Relaxed surfaces of C3Nb4S2Na (P-3m1)

Miller indices refer to the conventional cell with roughly a = 3.2 Å, c = 14.7 Å. A slab's termination, or an adsorbate's site, needn't be the most stable one. Unless it was free, the lattice is the bulk crystal's, which may come from another functional.

A (0001) slab (6 C, 2 Na, 8 Nb and 4 S atoms), relaxed in r2SCAN:
20
Lattice="3.218 0 0 0 5.5738 0 0 0 29.9057" pbc="T T F"
Na 0 5.57 7.558
S 0 1.879 9.47
S 1.609 4.631 9.48
Nb 0 0.012 11.138
Nb 1.609 2.779 11.139
C 0 1.858 12.391
C 1.609 4.647 12.386
Nb 1.609 0.929 13.644
Nb 0 3.718 13.639
C 1.609 2.788 14.951
C 0 5.573 14.955
Nb 0 1.858 16.262
Nb 1.609 4.643 16.266
C 1.609 0.928 17.515
C 0 3.714 17.519
Nb 0 0.008 18.766
Nb 1.609 2.775 18.768
S 1.609 0.908 20.436
S 0 3.73 20.426
Na 1.609 2.79 22.348

A (01-12) slab (12 C, 4 Na, 16 Nb and 8 S atoms), relaxed in r2SCAN:
40
Lattice="3.218 0 0 0 16.0824 0 0 0 25.2424" pbc="T T F"
Nb 0 10.874 7.611
C 1.609 12.197 7.959
S 1.609 4.508 8.159
Na 0 6.707 8.165
S 1.609 9.232 8.555
Nb 0 13.633 8.61
C 1.609 15.11 8.851
Nb 0 0.482 9.37
C 1.609 1.998 9.533
Nb 0 3.493 9.775
Nb 1.609 11.457 10.122
C 0 12.961 10.608
S 0 5.799 10.888
Na 1.609 8.008 11.109
Nb 1.609 14.472 11.067
C 0 16.066 11.355
S 0 10.206 11.579
Nb 1.609 1.577 11.776
C 0 3.132 12.008
Nb 1.609 4.599 12.43
Nb 0 12.449 12.812
C 1.609 13.916 13.234
Nb 0 15.471 13.466
S 1.609 6.842 13.663
C 1.609 0.982 13.888
Na 0 9.041 14.133
Nb 0 2.576 14.175
S 1.609 11.249 14.355
C 1.609 4.088 14.635
Nb 0 5.591 15.12
Nb 1.609 13.555 15.467
C 0 15.05 15.709
Nb 1.609 0.484 15.873
C 0 1.938 16.392
Nb 1.609 3.415 16.633
S 0 7.817 16.687
Na 1.609 10.342 17.077
S 0 12.541 17.083
C 0 4.852 17.283
Nb 1.609 6.174 17.631

A (10-10) slab (12 C, 4 Na, 16 Nb and 8 S atoms), relaxed in r2SCAN:
40
Lattice="3.218 0 0 0 15.0857 0 0 0 28.7544" pbc="T T F"
Nb 0 11.602 7.67
S 1.609 9.76 8.027
C 1.609 12.738 8.452
Nb 0 13.831 9.585
Na 1.609 7.589 9.837
Nb 1.609 11.242 10.18
C 1.609 0.041 10.351
S 0 9.535 11.061
C 0 12.473 11.191
Nb 0 1.202 11.359
S 1.609 5.465 11.674
C 1.609 2.579 12.065
Nb 1.609 13.72 12.178
Nb 0 3.865 12.83
Na 0 7.442 12.844
C 0 0.008 13.017
Nb 0 11.178 13.038
Nb 1.609 1.328 13.992
S 1.609 9.501 13.993
C 1.609 12.386 13.986
C 0 2.699 14.768
S 0 5.585 14.761
Nb 0 13.758 14.762
Nb 1.609 3.908 15.717
C 1.609 15.078 15.737
Na 1.609 7.644 15.91
Nb 1.609 11.22 15.925
Nb 0 1.366 16.576
C 0 12.506 16.689
S 0 9.621 17.081
Nb 1.609 13.883 17.396
C 1.609 2.612 17.563
S 1.609 5.55 17.693
C 0 15.044 18.404
Nb 0 3.844 18.574
Na 0 7.496 18.917
Nb 1.609 1.255 19.17
C 0 2.347 20.302
S 0 5.326 20.728
Nb 1.609 3.484 21.085
